Relaxed structures: F-43m BeSe(111)A on P21/m V2O5(001)

4 cells of BeSe(111)A on 2 of V2O5(001), with [1-10] along [010]; the film is strained by −1.0% and −2.6% in the plane and +0.8% along its normal. The learned potential PET-MAD placed the film on the substrate, for up to three pairs of terminations. DFT then relaxed up to 6 Å on each side of the interface, with the rest of the substrate held and the rest of the film rigid, and the same atoms of each slab alone.

The interface (32 Be, 60 O, 32 Se and 24 V atoms), relaxed in r2SCAN+rVV10:
148
Lattice="-7.0981 0 0 -3.549 -6.2482 0 0 0 57.6" pbc="T T F"
O -7.982 -4.368 6.581
O -4.433 -4.368 6.581
O -4.438 -0.365 7.963
O -0.889 -0.365 7.963
V -7.984 -4.764 8.085
V -4.435 -4.764 8.085
O -9.762 -4.739 8.697
O -6.213 -4.739 8.697
O -7.988 -2.866 8.827
O -4.439 -2.866 8.827
V -4.439 -1.341 9.383
V -0.89 -1.341 9.383
O -6.213 -1.039 9.844
O -2.664 -1.039 9.844
O -7.989 -5.428 10.325
O -4.439 -5.428 10.325
V -9.764 -5.114 10.771
V -6.215 -5.114 10.771
O -6.213 -3.585 11.3
O -2.664 -3.585 11.3
O -7.988 -1.719 11.472
O -4.439 -1.719 11.472
V -6.214 -1.681 12.076
V -2.665 -1.681 12.076
O -9.76 -6.097 12.202
O -6.211 -6.097 12.202
O -7.985 -4.295 13.573
O -4.436 -4.295 13.573
O -6.211 -2.102 13.583
O -2.662 -2.102 13.583
O -4.436 -0.3 14.954
O -0.887 -0.3 14.954
V -7.985 -4.694 15.098
V -4.436 -4.694 15.098
O -9.76 -4.689 15.698
O -6.211 -4.689 15.698
O -7.985 -2.823 15.852
O -4.436 -2.823 15.852
V -4.436 -1.274 16.383
V -0.887 -1.274 16.383
O -6.211 -0.961 16.854
O -2.662 -0.961 16.854
O -7.985 -5.398 17.298
O -4.436 -5.398 17.298
V -9.76 -5.086 17.769
V -6.211 -5.086 17.769
O -6.211 -3.537 18.3
O -2.662 -3.537 18.3
O -7.985 -1.671 18.454
O -4.436 -1.671 18.454
V -6.211 -1.665 19.054
V -2.662 -1.665 19.054
O -9.76 -6.059 19.198
O -6.211 -6.059 19.198
O -7.985 -4.258 20.569
O -4.436 -4.258 20.569
O -6.211 -2.064 20.579
O -2.662 -2.064 20.579
O -4.435 -0.239 21.982
O -0.886 -0.241 21.979
V -7.985 -4.602 22.088
V -4.436 -4.603 22.088
O -6.21 -4.634 22.695
O -2.66 -4.634 22.695
O -7.984 -2.76 22.837
O -4.435 -2.76 22.837
V -4.435 -1.215 23.371
V -0.886 -1.214 23.37
O -6.21 -0.936 23.894
O -2.66 -0.936 23.894
O -7.984 -5.322 24.332
O -4.435 -5.326 24.324
V -9.76 -4.977 24.731
V -6.209 -4.977 24.731
O -6.204 -3.461 25.309
O -2.666 -3.461 25.309
O -7.984 -1.581 25.456
O -4.434 -1.57 25.452
V -6.207 -1.524 25.99
V -2.659 -1.525 25.992
O -9.767 -5.988 26.192
O -6.2 -5.989 26.192
O -6.198 -1.975 27.573
O -2.668 -1.977 27.574
Be -2.693 -2.054 29.133
Be -6.172 -2.044 29.13
Be -4.423 -5.151 29.623
Se -6.262 -4.153 29.858
Se -2.572 -4.167 29.856
Se -4.429 -0.979 29.933
Se -0.88 -1.022 29.921
Be -6.207 -4.133 32.079
Be -2.647 -4.135 32.075
Be -4.428 -1.021 32.112
Be -0.878 -1.023 32.154
Se -9.75 -6.207 32.894
Se -6.204 -6.206 32.893
Se -7.977 -3.094 32.891
Se -4.426 -3.097 32.889
Be -9.751 -6.207 35.115
Be -6.202 -6.207 35.115
Be -7.977 -3.083 35.115
Be -4.428 -3.083 35.115
Se -7.977 -5.158 35.882
Se -4.428 -5.158 35.882
Se -6.202 -2.034 35.882
Se -2.653 -2.034 35.882
Be -7.977 -5.166 38.115
Be -4.428 -5.166 38.115
Be -6.202 -2.042 38.115
Be -2.653 -2.042 38.115
Se -6.202 -4.117 38.881
Se -2.653 -4.117 38.881
Se -4.428 -0.993 38.881
Se -0.879 -0.993 38.881
Be -6.202 -4.124 41.114
Be -2.653 -4.124 41.114
Be -4.428 -1 41.114
Be -0.879 -1 41.114
Se -9.751 -6.199 41.88
Se -6.202 -6.199 41.88
Se -7.977 -3.075 41.88
Se -4.428 -3.075 41.88
Be -9.751 -6.207 44.114
Be -6.202 -6.207 44.114
Be -7.977 -3.083 44.114
Be -4.428 -3.083 44.114
Se -7.977 -5.158 44.88
Se -4.428 -5.158 44.88
Se -6.202 -2.034 44.88
Se -2.653 -2.034 44.88
Be -7.978 -5.151 47.109
Be -4.427 -5.13 47.099
Be -6.183 -2.037 47.101
Be -2.672 -2.036 47.1
Se -0.877 -0.976 47.835
Se -6.199 -4.097 47.865
Se -2.657 -4.096 47.866
Se -4.429 -0.975 47.871
Be -0.875 -0.967 50.003
Be -6.079 -4.023 50.093
Be -2.769 -4.021 50.094
Be -4.427 -1.097 50.102
Se -9.766 -6.171 50.985
Se -6.18 -6.175 50.983
Se -7.973 -3.039 50.976
Se -4.425 -3.037 51.028
Be -7.972 -5.119 51.087

The strained slab of F-43m BeSe(111)A alone (32 Be and 32 Se atoms), relaxed in r2SCAN+rVV10:
64
Lattice="-7.0981 0 0 -3.549 -6.2482 0 0 0 34.56" pbc="T T F"
Be -4.422 -5.091 6.608
Be -6.091 -2.148 6.61
Be -2.753 -2.148 6.611
Se -6.313 -4.222 6.688
Se -2.532 -4.222 6.688
Se -0.873 -1.037 6.726
Se -4.422 -0.908 6.685
Be -6.2 -4.154 8.93
Be -2.644 -4.154 8.93
Be -4.422 -1.025 8.93
Be -0.873 -1.028 9.027
Se -9.739 -6.222 9.737
Se -6.204 -6.221 9.737
Se -7.971 -3.108 9.738
Se -4.422 -3.101 9.732
Be -9.747 -6.218 11.96
Be -6.198 -6.218 11.96
Be -7.972 -3.094 11.96
Be -4.423 -3.094 11.96
Se -7.972 -5.169 12.727
Se -4.423 -5.169 12.727
Se -6.198 -2.045 12.727
Se -2.649 -2.045 12.727
Be -7.972 -5.176 14.96
Be -4.423 -5.176 14.96
Be -6.198 -2.052 14.96
Be -2.648 -2.052 14.96
Se -6.198 -4.127 15.726
Se -2.649 -4.127 15.726
Se -4.423 -1.003 15.726
Se -0.874 -1.003 15.726
Be -6.198 -4.135 17.959
Be -2.649 -4.135 17.959
Be -4.423 -1.011 17.959
Be -0.874 -1.011 17.959
Se -9.747 -6.21 18.725
Se -6.198 -6.21 18.725
Se -7.972 -3.086 18.725
Se -4.423 -3.086 18.725
Be -9.747 -6.218 20.959
Be -6.198 -6.218 20.959
Be -7.972 -3.094 20.959
Be -4.423 -3.094 20.959
Se -7.972 -5.169 21.725
Se -4.423 -5.169 21.725
Se -6.198 -2.045 21.725
Se -2.649 -2.045 21.725
Be -4.423 -5.141 23.944
Be -6.178 -2.048 23.946
Be -2.668 -2.047 23.945
Be -7.973 -5.161 23.954
Se -6.195 -4.108 24.71
Se -2.652 -4.106 24.711
Se -4.424 -0.986 24.716
Se -0.873 -0.987 24.68
Be -0.87 -0.978 26.848
Be -6.074 -4.034 26.938
Be -2.765 -4.032 26.939
Be -4.422 -1.108 26.947
Se -9.761 -6.182 27.83
Se -6.176 -6.185 27.828
Se -7.968 -3.05 27.821
Be -7.968 -5.13 27.931
Se -4.42 -3.048 27.873

The interface (32 Be, 60 O, 32 Se and 24 V atoms), relaxed in r2SCAN+rVV10:
148
Lattice="-7.0981 0 0 -3.549 -6.2482 0 0 0 57.6" pbc="T T F"
O -7.982 -4.368 6.527
O -4.433 -4.368 6.527
O -4.438 -0.365 7.908
O -0.889 -0.365 7.908
V -7.984 -4.764 8.031
V -4.435 -4.764 8.031
O -9.762 -4.739 8.643
O -6.213 -4.739 8.643
O -7.988 -2.866 8.773
O -4.439 -2.866 8.773
V -4.439 -1.341 9.328
V -0.89 -1.341 9.328
O -6.213 -1.039 9.79
O -2.664 -1.039 9.79
O -7.989 -5.428 10.271
O -4.439 -5.428 10.271
V -9.764 -5.114 10.717
V -6.215 -5.114 10.717
O -6.213 -3.585 11.246
O -2.664 -3.585 11.246
O -7.988 -1.719 11.417
O -4.439 -1.719 11.417
V -6.214 -1.681 12.021
V -2.665 -1.681 12.021
O -9.76 -6.097 12.148
O -6.211 -6.097 12.148
O -7.985 -4.295 13.518
O -4.436 -4.295 13.518
O -6.211 -2.102 13.529
O -2.662 -2.102 13.529
O -4.436 -0.3 14.899
O -0.887 -0.3 14.899
V -7.985 -4.694 15.043
V -4.436 -4.694 15.043
O -9.76 -4.689 15.644
O -6.211 -4.689 15.644
O -7.985 -2.823 15.798
O -4.436 -2.823 15.798
V -4.436 -1.274 16.329
V -0.887 -1.274 16.329
O -6.211 -0.961 16.8
O -2.662 -0.961 16.8
O -7.985 -5.398 17.243
O -4.436 -5.398 17.243
V -9.76 -5.086 17.715
V -6.211 -5.086 17.715
O -6.211 -3.537 18.246
O -2.662 -3.537 18.246
O -7.985 -1.671 18.4
O -4.436 -1.671 18.4
V -6.211 -1.665 19
V -2.662 -1.665 19
O -9.76 -6.059 19.144
O -6.211 -6.059 19.144
O -7.985 -4.258 20.515
O -4.436 -4.258 20.515
O -6.211 -2.064 20.525
O -2.662 -2.064 20.525
V -8.001 -4.583 22.035
V -4.422 -4.581 22.038
O -4.422 -0.252 21.964
O -0.905 -0.245 21.983
O -6.214 -4.638 22.638
O -2.66 -4.666 22.657
O -8.011 -2.77 22.812
O -4.416 -2.769 22.814
V -4.437 -1.214 23.344
V -0.895 -1.22 23.356
O -6.212 -0.959 23.88
O -2.666 -0.927 23.932
O -7.98 -5.375 24.303
O -4.44 -5.322 24.323
V -6.228 -4.972 24.563
V -9.759 -5.013 24.694
O -6.269 -3.463 25.168
O -2.628 -3.483 25.296
O -4.43 -1.606 25.48
O -0.897 -1.57 25.464
V -2.672 -1.659 25.976
V -6.221 -1.559 25.967
O -9.716 -6.019 26.147
O -6.187 -5.964 26.238
Se -5.235 -4.865 27.438
O -2.716 -2.057 27.606
O -6.279 -2.021 27.573
Be -6.329 -2.345 29.079
Be -2.841 -2.35 29.115
Be -4.764 -5.564 29.367
Be -8.201 -5.48 29.694
Se -8.141 -3.376 29.949
Se -4.599 -3.41 29.98
Se -6.458 -0.302 30.037
Se -2.917 -0.365 30.174
Be -8.182 -3.417 32.222
Be -4.636 -3.435 32.232
Be -6.429 -0.307 32.27
Be -2.89 -0.331 32.354
Se -6.417 -4.477 33.025
Se -2.86 -4.474 33.013
Se -1.093 -1.366 33.045
Se -4.671 -1.377 33.053
Be -6.423 -4.485 35.259
Be -2.874 -4.485 35.259
Be -4.648 -1.361 35.259
Be -1.099 -1.361 35.259
Se -8.197 -5.534 36.026
Se -4.648 -5.534 36.026
Se -6.423 -2.41 36.026
Se -2.874 -2.41 36.026
Be -8.197 -5.527 38.259
Be -4.648 -5.527 38.259
Be -6.423 -2.402 38.259
Be -2.874 -2.402 38.259
Se -8.197 -3.452 39.025
Se -4.648 -3.452 39.025
Se -6.423 -0.328 39.025
Se -2.874 -0.328 39.025
Be -8.197 -3.444 41.258
Be -4.648 -3.444 41.258
Be -6.423 -0.32 41.258
Be -2.874 -0.32 41.258
Se -6.423 -4.493 42.024
Se -2.874 -4.493 42.024
Se -4.648 -1.369 42.024
Se -1.099 -1.369 42.024
Be -6.423 -4.485 44.258
Be -2.874 -4.485 44.258
Be -4.648 -1.361 44.258
Be -1.099 -1.361 44.258
Se -8.197 -5.534 45.024
Se -4.648 -5.534 45.024
Se -6.423 -2.41 45.024
Se -2.874 -2.41 45.024
Be -8.197 -5.516 47.248
Be -4.648 -5.542 47.245
Be -6.442 -2.427 47.248
Be -2.852 -2.428 47.247
Se -8.195 -3.468 48
Se -4.647 -3.449 48.017
Se -6.405 -0.354 48.019
Se -2.891 -0.354 48.018
Be -4.646 -3.922 50.162
Be -8.194 -3.476 50.227
Be -6.795 -0.134 50.171
Be -2.499 -0.133 50.169
Se -6.446 -4.516 51.12
Se -2.845 -4.516 51.119
Se -1.098 -1.428 51.116

The strained slab of F-43m BeSe(111)A alone (32 Be and 32 Se atoms), relaxed in r2SCAN+rVV10:
64
Lattice="-7.0981 0 0 -3.549 -6.2482 0 0 0 38.4" pbc="T T F"
Se -5.665 -4.017 7.32
Be -4.811 -5.119 8.95
Be -6.197 -2.719 8.938
Be -8.296 -5.534 9.546
Se -6.55 -0.355 9.627
Be -2.864 -2.344 9.739
Se -8.145 -3.425 9.937
Se -2.862 -0.225 9.942
Se -4.596 -3.376 10.277
Be -6.461 -0.31 12.025
Be -8.194 -3.415 12.209
Be -2.875 -0.281 12.211
Be -4.626 -3.395 12.403
Se -1.097 -1.338 12.941
Se -6.43 -4.466 13.007
Se -2.848 -4.509 12.98
Se -4.676 -1.289 12.983
Be -6.423 -4.472 15.204
Be -2.874 -4.472 15.204
Be -4.648 -1.348 15.204
Be -1.099 -1.348 15.204
Se -8.197 -5.521 15.97
Se -4.648 -5.521 15.97
Se -6.423 -2.397 15.97
Se -2.874 -2.397 15.97
Be -8.197 -5.514 18.203
Be -4.648 -5.514 18.203
Be -6.423 -2.389 18.203
Be -2.874 -2.389 18.203
Se -8.197 -3.439 18.969
Se -4.648 -3.439 18.969
Se -6.423 -0.315 18.969
Se -2.874 -0.315 18.969
Be -8.197 -3.431 21.202
Be -4.648 -3.431 21.202
Be -6.423 -0.307 21.202
Be -2.874 -0.307 21.202
Se -6.423 -4.48 21.969
Se -2.874 -4.48 21.969
Se -4.648 -1.356 21.969
Se -1.099 -1.356 21.969
Be -6.423 -4.472 24.202
Be -2.874 -4.472 24.202
Be -4.648 -1.348 24.202
Be -1.099 -1.348 24.202
Se -8.197 -5.521 24.968
Se -4.648 -5.521 24.968
Se -6.423 -2.397 24.968
Se -2.874 -2.397 24.968
Be -8.197 -5.503 27.192
Be -4.647 -5.529 27.189
Be -6.442 -2.414 27.192
Be -2.852 -2.415 27.192
Se -8.195 -3.455 27.944
Se -4.647 -3.437 27.961
Se -6.405 -0.341 27.963
Se -2.891 -0.341 27.962
Be -4.646 -3.909 30.106
Be -6.794 -0.121 30.115
Be -2.498 -0.12 30.114
Be -8.194 -3.463 30.171
Se -6.446 -4.503 31.064
Se -2.845 -4.503 31.063
Se -1.098 -1.415 31.06
